Relaxed surfaces of Ba2VO4 (P21/c)

Miller indices refer to the conventional cell with roughly a = 6.2 Å, b = 7.7 Å, c = 11.7 Å, beta = 118.0°. A slab's termination, or an adsorbate's site, needn't be the most stable one. Unless it was free, the lattice is the bulk crystal's, which may come from another functional.

A (001) slab (8 Ba, 16 O and 4 V atoms, net moment 4 μB), relaxed in r2SCAN+U with the first 14 atoms held:
28
Lattice="6.1291 0 0 0 7.6895 0 0 0 25.0044" pbc="T T F"
O 4.906 6.352 9.433
V 2.328 2.158 9.519
O 2.019 3.904 9.528
Ba 2.213 6.486 9.452
O 0.822 1.369 10.072
O 3.841 1.85 10.415
Ba 5.582 3.878 10.708
Ba 5.331 0.033 11.797
O 0.942 5.694 12.09
O 3.961 5.213 12.433
O 2.764 0.06 12.978
V 2.455 6.003 12.986
O 6.007 2.507 13.073
Ba 2.571 2.642 13.053
Ba 1.873 3.961 6.808
O 3.537 5.768 7.132
O 0.49 6.2 7.279
O 5.512 3.66 7.782
V 5.119 5.445 7.818
O 2.602 1.544 7.858
Ba 5.246 1.069 8.014
Ba 5.668 4.916 14.495
V 5.793 1.601 14.687
O 2.182 5.395 14.651
O 5.402 7.505 14.724
O 4.287 2.35 15.223
O 1.241 1.927 15.38
Ba 2.904 0.121 15.697

A (001) slab with CO added as an adsorbate (8 Ba, 1 C, 17 O and 4 V atoms, net moment 4 μB), relaxed in r2SCAN+U with the first 7 atoms held:
30
Lattice="6.1291 0 0 0 7.6895 0 0 0 25.0044" pbc="T T F"
Ba 1.873 3.961 6.808
O 3.537 5.768 7.132
O 0.49 6.2 7.279
O 5.512 3.66 7.782
V 5.119 5.445 7.818
O 2.602 1.544 7.858
Ba 5.246 1.069 8.014
Ba 2.203 6.537 9.358
V 2.323 2.181 9.515
O 1.98 3.953 9.53
O 4.938 6.272 9.469
O 0.84 1.313 10.04
O 3.872 1.811 10.34
Ba 5.569 3.883 10.758
Ba 5.323 0.011 11.818
O 0.957 5.601 12.305
O 3.943 5.297 12.55
O 5.936 2.392 12.994
O 2.853 0.223 13.104
Ba 2.571 2.8 13.117
V 2.455 6.167 13.132
Ba 5.693 5.046 14.637
V 5.774 1.692 14.681
O 2.138 5.716 14.834
O 5.396 7.634 14.923
O 4.277 2.534 15.199
O 1.206 2.188 15.339
Ba 2.877 0.361 15.872
C 3.613 3.082 17.502
O 3.877 4.183 17.583

A (001) slab (8 Ba, 16 O and 4 V atoms, net moment 4 μB), relaxed in r2SCAN+U with the first 7 atoms held:
28
Lattice="6.1291 0 0 0 7.6895 0 0 0 25.0044" pbc="T T F"
Ba 1.873 3.961 6.808
O 3.537 5.768 7.132
O 0.49 6.2 7.279
O 5.512 3.66 7.782
V 5.119 5.445 7.818
O 2.602 1.544 7.858
Ba 5.246 1.069 8.014
Ba 2.204 6.54 9.351
V 2.324 2.181 9.517
O 1.984 3.952 9.519
O 4.937 6.268 9.469
O 0.838 1.316 10.04
O 3.869 1.805 10.346
Ba 5.57 3.874 10.752
Ba 5.328 0.017 11.824
O 0.957 5.591 12.287
O 3.943 5.28 12.526
O 5.925 2.398 13.015
O 2.856 0.205 13.111
V 2.457 6.147 13.105
Ba 2.579 2.791 13.162
Ba 5.694 5.015 14.604
V 5.765 1.672 14.701
O 2.154 5.678 14.808
O 5.398 7.592 14.915
O 4.285 2.491 15.245
O 1.214 2.127 15.352
Ba 2.885 0.31 15.834

A (001) slab with H2O added as an adsorbate (8 Ba, 2 H, 17 O and 4 V atoms, net moment 4 μB), relaxed in r2SCAN+U with the first 7 atoms held:
31
Lattice="6.1291 0 0 0 7.6895 0 0 0 25.0044" pbc="T T F"
Ba 1.873 3.961 6.808
O 3.537 5.768 7.132
O 0.49 6.2 7.279
O 5.512 3.66 7.782
V 5.119 5.445 7.818
O 2.602 1.544 7.858
Ba 5.246 1.069 8.014
Ba 2.219 6.573 9.374
V 2.331 2.204 9.504
O 1.998 3.968 9.509
O 4.939 6.229 9.494
O 0.811 1.385 10.04
O 3.861 1.774 10.333
Ba 5.568 3.785 10.772
Ba 5.392 7.581 11.762
O 2.622 7.479 12.298
O 0.785 5.392 12.396
O 3.717 4.777 12.722
O 5.947 2.239 13.039
V 2.402 5.904 13.018
Ba 2.562 2.315 13.087
O 5.018 7.458 14.548
V 5.756 1.432 14.671
Ba 5.537 4.849 14.739
O 2 5.642 14.889
O 1.295 1.483 15.257
O 4.414 2.32 15.417
H 2.684 5.384 15.57
Ba 3.135 0.199 16.309
O 3.847 5.446 16.773
H 3.723 4.609 17.229

A (001) slab with H2O added as an adsorbate (8 Ba, 2 H, 17 O and 4 V atoms, net moment 4 μB), relaxed in r2SCAN+U with the first 7 atoms held:
31
Lattice="6.1291 0 0 0 7.6895 0 0 0 25.0044" pbc="T T F"
Ba 1.873 3.961 6.808
O 3.537 5.768 7.132
O 0.49 6.2 7.279
O 5.512 3.66 7.782
V 5.119 5.445 7.818
O 2.602 1.544 7.858
Ba 5.246 1.069 8.014
Ba 2.195 6.552 9.336
V 2.337 2.191 9.519
O 1.981 3.956 9.49
O 4.94 6.268 9.468
O 0.836 1.359 10.066
O 3.876 1.79 10.343
Ba 5.596 3.866 10.731
Ba 5.352 0.025 11.83
O 0.986 5.694 12.122
O 3.991 5.219 12.516
V 2.48 6.061 12.998
O 2.885 0.117 13.112
O 5.976 2.423 13.112
Ba 2.631 2.686 13.231
Ba 5.713 4.943 14.592
O 2.142 5.396 14.661
V 5.845 1.589 14.764
O 5.461 7.511 14.808
O 1.317 1.931 15.401
O 4.342 2.339 15.383
Ba 2.991 0.085 15.841
H 3.01 4.88 15.917
H 3.88 3.785 16.533
O 3.703 4.745 16.629

A (001) slab with H2O added as an adsorbate (8 Ba, 2 H, 17 O and 4 V atoms, net moment 4 μB), relaxed in r2SCAN+U with the first 7 atoms held:
31
Lattice="6.1291 0 0 0 7.6895 0 0 0 25.0044" pbc="T T F"
Ba 1.873 3.961 6.808
O 3.537 5.768 7.132
O 0.49 6.2 7.279
O 5.512 3.66 7.782
V 5.119 5.445 7.818
O 2.602 1.544 7.858
Ba 5.246 1.069 8.014
Ba 2.196 6.551 9.335
V 2.335 2.19 9.519
O 1.982 3.954 9.49
O 4.937 6.268 9.468
O 0.833 1.356 10.06
O 3.871 1.795 10.35
Ba 5.588 3.868 10.737
Ba 5.352 0.028 11.831
O 0.993 5.67 12.131
O 3.98 5.23 12.512
V 2.472 6.093 13.009
O 2.893 0.14 13.118
O 5.971 2.424 13.103
Ba 2.633 2.712 13.23
Ba 5.712 4.962 14.597
O 2.131 5.471 14.687
V 5.844 1.61 14.759
O 5.451 7.536 14.813
O 1.316 1.965 15.394
O 4.347 2.374 15.38
Ba 2.997 0.121 15.862
H 3.003 4.922 15.916
H 3.873 3.811 16.509
O 3.701 4.772 16.62
